Relaxed structures: P63mc ZnO(11-20) on Pnma Sb2S3(100)

3 cells of ZnO(11-20) on 2 of Sb2S3(100), with [1-101] along [010]; the film is strained by +3.2% and −4.5% in the plane and +1.1% along its normal. The learned potential PET-MAD placed the film on the substrate, for up to three pairs of terminations. DFT then relaxed up to 6 Å on each side of the interface, with the rest of the substrate held and the rest of the film rigid, and the same atoms of each slab alone.

The interface (84 O, 48 S, 32 Sb and 84 Zn atoms), relaxed in r2SCAN+rVV10:
248
Lattice="-7.6777 0 0 -3.8389 -11.2201 0 0 0 60.48" pbc="T T F"
S -10.566 -9.139 7.672
S -6.727 -9.139 7.672
Sb -8.645 -10.792 8.361
Sb -4.806 -10.792 8.361
S -8.645 -6.275 8.413
S -4.806 -6.275 8.413
S -6.722 -1.448 9.489
S -2.883 -1.448 9.489
Sb -6.726 -7.391 9.6
Sb -2.887 -7.391 9.6
Sb -8.642 -3.622 10.349
Sb -4.803 -3.622 10.349
S -8.642 -9.914 10.632
S -4.803 -9.914 10.632
S -6.724 -4.971 11.384
S -2.885 -4.971 11.384
Sb -6.729 -0.419 11.725
Sb -2.89 -0.419 11.725
S -4.805 -2.197 12.4
S -0.966 -2.197 12.4
S -6.718 -7.751 13.402
S -2.879 -7.751 13.402
Sb -8.637 -5.997 14.055
Sb -4.799 -5.997 14.055
S -8.637 -10.539 14.327
S -4.799 -10.539 14.327
S -6.718 -4.241 15.175
S -2.879 -4.241 15.175
Sb -10.557 -9.272 15.42
Sb -6.718 -9.272 15.42
Sb -4.799 -1.948 16.076
Sb -0.96 -1.948 16.076
S -8.637 -6.979 16.32
S -4.799 -6.979 16.32
S -6.718 -0.681 17.169
S -2.879 -0.681 17.169
Sb -6.718 -5.224 17.441
Sb -2.879 -5.224 17.441
S -8.637 -3.47 18.093
S -4.799 -3.47 18.093
S -10.557 -9.08 19.124
S -6.718 -9.08 19.124
Sb -8.637 -10.834 19.776
Sb -4.799 -10.834 19.776
S -8.637 -6.291 20.048
S -4.799 -6.291 20.048
S -6.718 -1.369 20.897
S -2.879 -1.369 20.897
Sb -6.718 -7.558 21.142
Sb -2.879 -7.558 21.142
Sb -8.637 -3.662 21.797
Sb -4.799 -3.662 21.797
S -8.637 -9.851 22.042
S -4.799 -9.851 22.042
S -6.718 -4.929 22.891
S -2.879 -4.929 22.891
Sb -6.718 -0.387 23.162
Sb -2.879 -0.387 23.162
S -4.799 -2.14 23.815
S -0.96 -2.14 23.815
S -6.706 -7.732 24.83
S -2.877 -7.724 24.825
Sb -8.611 -5.852 25.591
Sb -4.804 -5.908 25.575
S -8.625 -10.485 25.761
S -4.803 -10.521 25.767
S -6.716 -4.356 26.747
S -2.863 -4.311 26.684
Sb -10.56 -8.973 26.92
Sb -6.708 -9.049 26.894
Sb -4.817 -1.384 27.225
Sb -0.956 -1.39 27.247
S -8.641 -7.151 27.722
S -4.784 -7.148 27.739
S -2.898 -0.592 28.64
S -6.72 -0.597 28.672
Sb -2.897 -5.155 29.057
Sb -6.701 -5.105 29.22
S -4.767 -3.426 29.443
S -8.67 -3.502 29.524
O -7.12 -9.023 31.567
O -10.416 -8.481 31.574
O -3.344 -5.271 31.621
O -6.566 -4.736 31.593
Zn -4.77 -3.938 31.724
Zn -7.888 -3.288 31.72
O -7.087 -1.556 31.728
O -2.686 -1.037 31.696
Zn -7.676 -10.812 31.8
Zn -8.628 -7.972 31.803
Zn -0.904 -0.479 31.845
Zn -3.892 -7.062 31.884
O -9.009 -10.875 33.233
O -4.64 -10.333 33.247
Zn -10.51 -9.602 33.182
Zn -6.033 -8.945 33.187
O -8.488 -6.619 33.205
Zn -6.685 -5.833 33.196
Zn -2.189 -5.205 33.212
O -5.227 -7.161 33.257
O -1.364 -3.449 33.288
O -4.621 -2.865 33.309
Zn -2.816 -2.117 33.287
Zn -5.987 -1.446 33.275
O -10.385 -8.491 34.843
Zn -7.934 -10.814 34.892
O -7.119 -9.023 34.856
Zn -8.582 -7.699 34.872
Zn -4.112 -7.111 34.901
O -3.282 -5.329 34.866
O -6.549 -4.758 34.855
Zn -4.736 -4 34.907
Zn -7.92 -3.341 34.899
O -7.122 -1.546 34.905
O -2.696 -0.982 34.905
Zn -0.889 -0.205 34.898
O -9.044 -10.907 36.504
O -4.617 -10.326 36.515
Zn -10.484 -9.559 36.494
Zn -6.039 -8.962 36.497
O -5.215 -7.175 36.511
O -8.462 -6.61 36.496
Zn -6.657 -5.828 36.502
Zn -2.192 -5.228 36.499
O -1.368 -3.445 36.507
O -4.615 -2.869 36.507
Zn -2.805 -2.095 36.512
Zn -6.015 -1.48 36.517
Zn -7.953 -10.835 38.132
O -7.124 -9.051 38.132
O -10.372 -8.476 38.132
Zn -8.567 -7.694 38.132
Zn -4.114 -7.095 38.132
O -3.285 -5.311 38.132
O -6.533 -4.736 38.132
Zn -4.728 -3.954 38.132
Zn -7.953 -3.354 38.132
O -7.124 -1.571 38.132
O -2.694 -0.996 38.132
Zn -0.889 -0.214 38.132
O -9.043 -10.921 39.766
O -4.614 -10.346 39.766
Zn -10.486 -9.564 39.766
Zn -6.034 -8.965 39.766
O -5.204 -7.181 39.766
O -8.452 -6.606 39.766
Zn -6.648 -5.824 39.766
Zn -2.195 -5.225 39.766
O -1.365 -3.441 39.766
O -4.614 -2.866 39.766
Zn -2.809 -2.084 39.766
Zn -6.034 -1.484 39.766
Zn -7.953 -10.835 41.4
O -7.124 -9.051 41.4
O -10.372 -8.476 41.4
Zn -8.567 -7.694 41.4
Zn -4.114 -7.095 41.4
O -3.285 -5.311 41.4
O -6.533 -4.736 41.4
Zn -4.728 -3.954 41.4
Zn -7.953 -3.354 41.4
O -7.124 -1.571 41.4
O -2.694 -0.996 41.4
Zn -0.889 -0.214 41.4
O -9.043 -10.921 43.034
O -4.614 -10.346 43.034
Zn -10.486 -9.564 43.034
Zn -6.034 -8.965 43.034
O -5.204 -7.181 43.034
O -8.452 -6.606 43.034
Zn -6.648 -5.824 43.034
Zn -2.195 -5.225 43.034
O -1.365 -3.441 43.034
O -4.614 -2.866 43.034
Zn -2.809 -2.084 43.034
Zn -6.034 -1.484 43.034
Zn -7.953 -10.835 44.668
O -7.124 -9.051 44.668
O -10.372 -8.476 44.668
Zn -8.567 -7.694 44.668
Zn -4.114 -7.095 44.668
O -3.285 -5.311 44.668
O -6.533 -4.736 44.668
Zn -4.728 -3.954 44.668
Zn -7.953 -3.354 44.668
O -7.124 -1.571 44.668
O -2.694 -0.996 44.668
Zn -0.889 -0.214 44.668
O -9.043 -10.921 46.302
O -4.614 -10.346 46.302
Zn -10.486 -9.564 46.302
Zn -6.034 -8.965 46.302
O -5.204 -7.181 46.302
O -8.452 -6.606 46.302
Zn -6.648 -5.824 46.302
Zn -2.195 -5.225 46.302
O -1.365 -3.441 46.302
O -4.614 -2.866 46.302
Zn -2.809 -2.084 46.302
Zn -6.034 -1.484 46.302
Zn -7.953 -10.835 47.936
O -7.124 -9.051 47.936
O -10.372 -8.476 47.936
Zn -8.567 -7.694 47.936
Zn -4.114 -7.095 47.936
O -3.285 -5.311 47.936
O -6.533 -4.736 47.936
Zn -4.728 -3.954 47.936
Zn -7.953 -3.354 47.936
O -7.124 -1.571 47.936
O -2.694 -0.996 47.936
Zn -0.889 -0.214 47.936
Zn -10.492 -9.586 49.544
Zn -6.008 -8.963 49.543
Zn -6.653 -5.846 49.544
Zn -2.169 -5.223 49.543
Zn -2.814 -2.106 49.544
Zn -6.008 -1.482 49.543
O -9.027 -10.915 49.574
O -4.62 -10.369 49.578
O -5.188 -7.175 49.574
O -8.459 -6.629 49.578
O -1.35 -3.435 49.574
O -4.62 -2.889 49.578
Zn -7.918 -10.802 51.236
O -7.1 -9.029 51.192
O -10.4 -8.495 51.191
Zn -8.598 -7.741 51.234
Zn -4.079 -7.061 51.236
O -3.261 -5.289 51.192
O -6.561 -4.755 51.191
Zn -4.759 -4.001 51.234
Zn -7.918 -3.321 51.236
O -7.1 -1.549 51.192
O -2.723 -1.015 51.191
Zn -0.92 -0.261 51.234
Zn -10.536 -9.842 52.593
Zn -5.743 -8.927 52.587
Zn -6.697 -6.102 52.593
Zn -1.904 -5.187 52.587
Zn -2.858 -2.362 52.593
Zn -5.743 -1.447 52.587
O -9.027 -10.892 52.824
O -4.631 -10.386 52.832
O -5.188 -7.152 52.824
O -8.47 -6.646 52.832
O -1.349 -3.412 52.824
O -4.631 -2.906 52.832

The strained slab of P63mc ZnO(11-20) alone (84 O and 84 Zn atoms), relaxed in r2SCAN+rVV10:
168
Lattice="-7.6777 0 0 -3.8389 -11.2201 0 0 0 34.56" pbc="T T F"
O -7.119 -9.006 6.679
O -10.4 -8.501 6.668
O -3.28 -5.266 6.678
O -6.561 -4.761 6.669
O -7.12 -1.526 6.68
O -2.722 -1.021 6.668
Zn -7.672 -10.781 6.92
Zn -8.627 -7.956 6.904
Zn -3.833 -7.042 6.92
Zn -4.788 -4.215 6.904
Zn -7.672 -3.301 6.92
Zn -0.949 -0.476 6.904
O -9.031 -10.884 8.311
O -4.652 -10.348 8.311
Zn -10.528 -9.598 8.264
Zn -6.008 -8.918 8.267
O -5.192 -7.144 8.31
O -8.492 -6.609 8.311
Zn -6.689 -5.858 8.265
Zn -2.17 -5.178 8.267
O -1.354 -3.404 8.311
O -4.653 -2.868 8.311
Zn -2.85 -2.118 8.264
Zn -6.008 -1.438 8.267
O -7.12 -9.032 9.927
O -10.39 -8.488 9.923
O -3.281 -5.292 9.927
O -6.551 -4.747 9.923
O -7.12 -1.552 9.927
O -2.713 -1.007 9.923
Zn -7.938 -10.822 9.96
Zn -8.585 -7.706 9.955
Zn -4.099 -7.082 9.96
Zn -4.745 -3.966 9.955
Zn -7.938 -3.341 9.961
Zn -0.907 -0.226 9.955
O -9.055 -10.911 11.568
O -4.628 -10.339 11.568
Zn -10.499 -9.562 11.561
Zn -6.039 -8.957 11.562
O -5.216 -7.17 11.568
O -8.467 -6.599 11.568
Zn -6.66 -5.822 11.561
Zn -2.2 -5.217 11.562
O -1.377 -3.43 11.568
O -4.628 -2.859 11.568
Zn -2.821 -2.082 11.561
Zn -6.039 -1.477 11.562
Zn -7.962 -10.831 13.192
O -7.133 -9.047 13.192
O -10.381 -8.473 13.192
Zn -8.576 -7.69 13.193
Zn -4.123 -7.091 13.192
O -3.294 -5.307 13.192
O -6.542 -4.733 13.192
Zn -4.737 -3.95 13.193
Zn -7.962 -3.351 13.192
O -7.133 -1.567 13.192
O -2.703 -0.993 13.192
Zn -0.898 -0.21 13.193
O -9.052 -10.917 14.826
O -4.622 -10.343 14.826
Zn -10.496 -9.56 14.827
Zn -6.043 -8.961 14.826
O -5.213 -7.177 14.826
O -8.461 -6.603 14.826
Zn -6.657 -5.82 14.827
Zn -2.204 -5.221 14.826
O -1.374 -3.437 14.826
O -4.622 -2.863 14.826
Zn -2.818 -2.08 14.827
Zn -6.043 -1.481 14.826
Zn -7.962 -10.831 16.46
O -7.133 -9.047 16.46
O -10.381 -8.473 16.46
Zn -8.576 -7.69 16.461
Zn -4.123 -7.091 16.46
O -3.294 -5.307 16.46
O -6.542 -4.733 16.46
Zn -4.737 -3.95 16.461
Zn -7.962 -3.351 16.46
O -7.133 -1.567 16.46
O -2.703 -0.993 16.46
Zn -0.898 -0.21 16.461
O -9.052 -10.917 18.094
O -4.622 -10.343 18.094
Zn -10.496 -9.56 18.095
Zn -6.043 -8.961 18.094
O -5.213 -7.177 18.094
O -8.461 -6.603 18.094
Zn -6.657 -5.82 18.095
Zn -2.204 -5.221 18.094
O -1.374 -3.437 18.094
O -4.622 -2.863 18.094
Zn -2.818 -2.08 18.095
Zn -6.043 -1.481 18.094
Zn -7.962 -10.831 19.728
O -7.133 -9.047 19.728
O -10.381 -8.473 19.728
Zn -8.576 -7.69 19.729
Zn -4.123 -7.091 19.728
O -3.294 -5.307 19.728
O -6.542 -4.733 19.728
Zn -4.737 -3.95 19.729
Zn -7.962 -3.351 19.728
O -7.133 -1.567 19.728
O -2.703 -0.993 19.728
Zn -0.898 -0.21 19.729
O -9.052 -10.917 21.362
O -4.622 -10.343 21.362
Zn -10.496 -9.56 21.363
Zn -6.043 -8.961 21.362
O -5.213 -7.177 21.362
O -8.461 -6.603 21.362
Zn -6.657 -5.82 21.363
Zn -2.204 -5.221 21.362
O -1.374 -3.437 21.362
O -4.622 -2.863 21.362
Zn -2.818 -2.08 21.363
Zn -6.043 -1.481 21.362
Zn -7.962 -10.831 22.996
O -7.133 -9.047 22.996
O -10.381 -8.473 22.996
Zn -8.576 -7.69 22.996
Zn -4.123 -7.091 22.996
O -3.294 -5.307 22.996
O -6.542 -4.733 22.996
Zn -4.737 -3.95 22.996
Zn -7.962 -3.351 22.996
O -7.133 -1.567 22.996
O -2.703 -0.993 22.996
Zn -0.898 -0.21 22.996
O -9.036 -10.911 24.634
O -4.629 -10.366 24.638
Zn -10.501 -9.583 24.605
Zn -6.017 -8.959 24.603
O -5.197 -7.171 24.634
O -8.468 -6.626 24.638
Zn -6.662 -5.843 24.605
Zn -2.178 -5.219 24.603
O -1.359 -3.431 24.634
O -4.629 -2.886 24.638
Zn -2.823 -2.103 24.605
Zn -6.017 -1.479 24.603
Zn -7.927 -10.798 26.296
O -7.109 -9.025 26.253
O -10.409 -8.491 26.251
Zn -8.607 -7.738 26.294
Zn -4.088 -7.058 26.296
O -3.27 -5.285 26.253
O -6.57 -4.751 26.251
Zn -4.768 -3.998 26.294
Zn -7.927 -3.318 26.296
O -7.109 -1.545 26.253
O -2.732 -1.011 26.251
Zn -0.929 -0.258 26.294
Zn -5.752 -8.923 27.647
Zn -1.913 -5.183 27.647
Zn -5.752 -1.443 27.647
Zn -10.545 -9.839 27.654
Zn -6.706 -6.099 27.654
Zn -2.867 -2.359 27.654
O -9.036 -10.889 27.885
O -4.64 -10.383 27.892
O -5.197 -7.149 27.885
O -8.479 -6.643 27.892
O -1.358 -3.409 27.885
O -4.64 -2.902 27.892
